Relaxed surfaces of MoC (P-6m2)

Miller indices refer to the conventional cell with roughly a = 2.9 Å, c = 2.8 Å. A slab's termination, or an adsorbate's site, needn't be the most stable one. Unless it was free, the lattice is the bulk crystal's, which may come from another functional.

A (10-10) slab (6 C and 6 Mo atoms), relaxed in r2SCAN with the first 4 atoms held:
12
Lattice="2.8174 0 0 0 2.9113 0 0 0 28.0267" pbc="T T F"
Mo 0 0 12.333
C 1.409 1.456 13.173
Mo 0 1.456 14.854
C 1.409 0 15.694
Mo 0 0 7.363
C 1.409 1.456 8.122
Mo 0 1.456 9.813
C 1.409 0 10.656
Mo 0 0 17.375
C 1.409 1.456 18.19
Mo 0 1.456 19.908
C 1.409 0 20.492

A (30-31) slab (15 C and 15 Mo atoms), relaxed in r2SCAN with the first 12 atoms held:
30
Lattice="2.9113 0 0 1.4556 8.8202 0 0 0 26.2576" pbc="T T F"
C 2.911 0.389 10.914
Mo 1.456 4.679 11.317
C 2.911 3.089 11.719
Mo 1.456 7.379 12.122
C 2.911 5.789 12.525
Mo 2.911 1.258 12.927
C 2.911 8.488 13.33
Mo 2.911 3.958 13.733
C 1.456 2.368 14.135
Mo 2.911 6.658 14.538
C 1.456 5.068 14.941
Mo 1.456 0.538 15.344
Mo 1.456 8.654 7.41
C 2.911 7.253 7.807
Mo 2.911 2.607 8.159
C 1.456 1.074 8.502
Mo 2.911 5.42 8.884
C 1.456 3.819 9.211
Mo 2.911 8.093 9.738
C 1.456 6.46 10.121
Mo 1.456 1.984 10.5
C 1.456 7.776 15.736
Mo 1.456 3.263 16.11
C 2.911 1.666 16.53
Mo 1.456 5.924 16.992
C 2.911 4.292 17.354
Mo 1.456 8.638 17.751
C 2.911 7.139 17.881
Mo 2.911 2.508 18.457
C 1.456 1.169 18.729

A (10-11) slab (8 C and 8 Mo atoms), relaxed in r2SCAN with the first 6 atoms held:
16
Lattice="2.9113 0 0 1.4556 3.7808 0 0 0 28.0447" pbc="T T F"
Mo 2.911 2.099 11.361
C 1.456 2.589 12.926
Mo 1.456 0.418 13.24
C 2.911 0.907 14.805
Mo 1.456 2.518 15.118
C 2.911 3.007 16.684
C 2.911 0.195 7.365
Mo 1.456 1.642 7.611
C 2.911 2.149 9.182
Mo 2.911 0.003 9.467
C 1.456 0.503 11.045
Mo 2.911 0.834 16.997
C 1.456 1.33 18.587
Mo 2.911 2.95 18.872
C 1.456 3.457 20.441
Mo 1.456 1.253 20.661

A (20-21) slab (14 C and 14 Mo atoms), relaxed in r2SCAN with the first 12 atoms held:
28
Lattice="2.9113 0 0 1.4556 6.1731 0 0 0 29.7307" pbc="T T F"
Mo 1.456 4.114 11.893
C 2.911 2.485 12.085
Mo 2.911 0.512 13.043
C 2.911 5.056 13.235
Mo 2.911 3.084 14.194
C 1.456 1.455 14.386
Mo 2.911 5.656 15.345
C 1.456 4.027 15.537
Mo 1.456 2.054 16.496
C 2.911 0.425 16.687
Mo 1.456 4.626 17.646
C 2.911 2.997 17.838
Mo 1.456 6.004 7.372
C 2.911 4.551 7.592
Mo 2.911 2.578 8.434
C 1.456 0.956 8.568
Mo 2.911 5.152 9.611
C 1.456 3.478 9.787
Mo 1.456 1.548 10.729
C 1.456 6.099 10.93
Mo 2.911 1.017 18.813
C 2.911 5.577 19.019
Mo 2.911 3.62 19.92
C 1.456 1.976 20.127
Mo 2.911 6.142 21.135
C 1.456 4.505 21.294
Mo 1.456 2.565 22.136
C 2.911 1.174 22.214

A (11-20) slab (11 C and 11 Mo atoms), relaxed in r2SCAN:
22
Lattice="2.8174 0 0 0 5.0425 0 0 0 29.1364" pbc="T T F"
Mo 0 2.437 7.386
C 1.409 0.984 7.469
C 1.409 3.377 8.743
Mo 0 0.001 8.751
C 1.409 0.836 10.209
Mo 0 2.517 10.205
C 1.409 3.35 11.66
Mo 0 5.029 11.653
C 1.409 0.826 13.111
Mo 0 2.507 13.111
C 1.409 3.347 14.568
Mo 0 5.027 14.568
C 1.409 0.826 16.025
Mo 0 2.507 16.026
C 1.409 3.35 17.476
Mo 0 5.029 17.484
C 1.409 0.836 18.927
Mo 0 2.517 18.931
Mo 0 0.001 20.386
C 1.409 3.377 20.393
C 1.409 0.984 21.668
Mo 0 2.437 21.75

A (21-30) slab (15 C and 15 Mo atoms), relaxed in r2SCAN with the first 10 atoms held:
30
Lattice="2.8174 0 0 0 7.7025 0 0 0 28.2388" pbc="T T F"
Mo 0 6.052 12.055
C 1.409 4.401 12.372
Mo 0 1.1 13.008
C 1.409 7.152 13.325
Mo 0 3.851 13.961
C 1.409 2.201 14.278
Mo 0 6.602 14.914
C 1.409 4.952 15.231
Mo 0 1.651 15.866
C 1.409 0 16.184
Mo 0 0.015 7.399
C 1.409 6.314 7.766
Mo 0 2.706 8.315
C 1.409 1.164 8.619
Mo 0 5.532 9.174
C 1.409 3.86 9.483
Mo 0 0.561 10.172
C 1.409 6.605 10.472
Mo 0 3.306 11.096
C 1.409 1.663 11.432
Mo 0 4.408 16.819
C 1.409 2.753 17.128
Mo 0 7.163 17.771
C 1.409 5.513 18.075
Mo 0 2.225 18.73
C 1.409 0.564 19.04
Mo 0 4.948 19.666
C 1.409 3.388 19.768
Mo 0 7.612 20.562
C 1.409 6.188 20.73

A (10-10) slab (24 C and 24 Mo atoms), relaxed in r2SCAN with the first 24 atoms held:
48
Lattice="5.6348 0 0 2.8174 5.8226 0 0 0 29.7075" pbc="T T F"
Mo 2.817 1.456 11.492
Mo 5.635 1.456 11.492
Mo 2.817 4.367 11.492
Mo 5.635 4.367 11.492
C 1.409 0 12.333
C 4.226 0 12.333
C 1.409 2.911 12.333
C 4.226 2.911 12.333
Mo 0 0 14.013
Mo 2.817 0 14.013
Mo 2.817 2.911 14.013
Mo 5.635 2.911 14.013
C 1.409 1.456 14.854
C 4.226 1.456 14.854
C 4.226 4.367 14.854
C 7.043 4.367 14.854
Mo 2.817 1.456 16.535
Mo 5.635 1.456 16.535
Mo 2.817 4.367 16.535
Mo 5.635 4.367 16.535
C 1.409 0 17.375
C 4.226 0 17.375
C 1.409 2.911 17.375
C 4.226 2.911 17.375
C 4.226 4.367 8.29
Mo 2.81 2.923 9.051
Mo 5.642 2.923 9.051
Mo 5.642 5.811 9.051
Mo 8.445 5.811 9.051
C 1.409 1.413 9.756
C 4.226 1.499 9.756
C 7.043 4.367 9.806
C 4.226 4.367 9.867
Mo 0 0 19.047
Mo 2.817 0 19.047
Mo 2.815 2.911 19.053
Mo 5.637 2.911 19.053
C 4.226 1.444 19.868
C 1.409 1.46 19.915
C 4.226 4.379 19.868
C 7.043 4.363 19.915
Mo 2.862 1.434 21.556
Mo 5.59 1.434 21.556
Mo 2.862 4.388 21.556
Mo 5.59 4.388 21.556
C 4.226 0.013 22.15
C 4.226 2.911 22.161
C 4.226 5.81 22.15
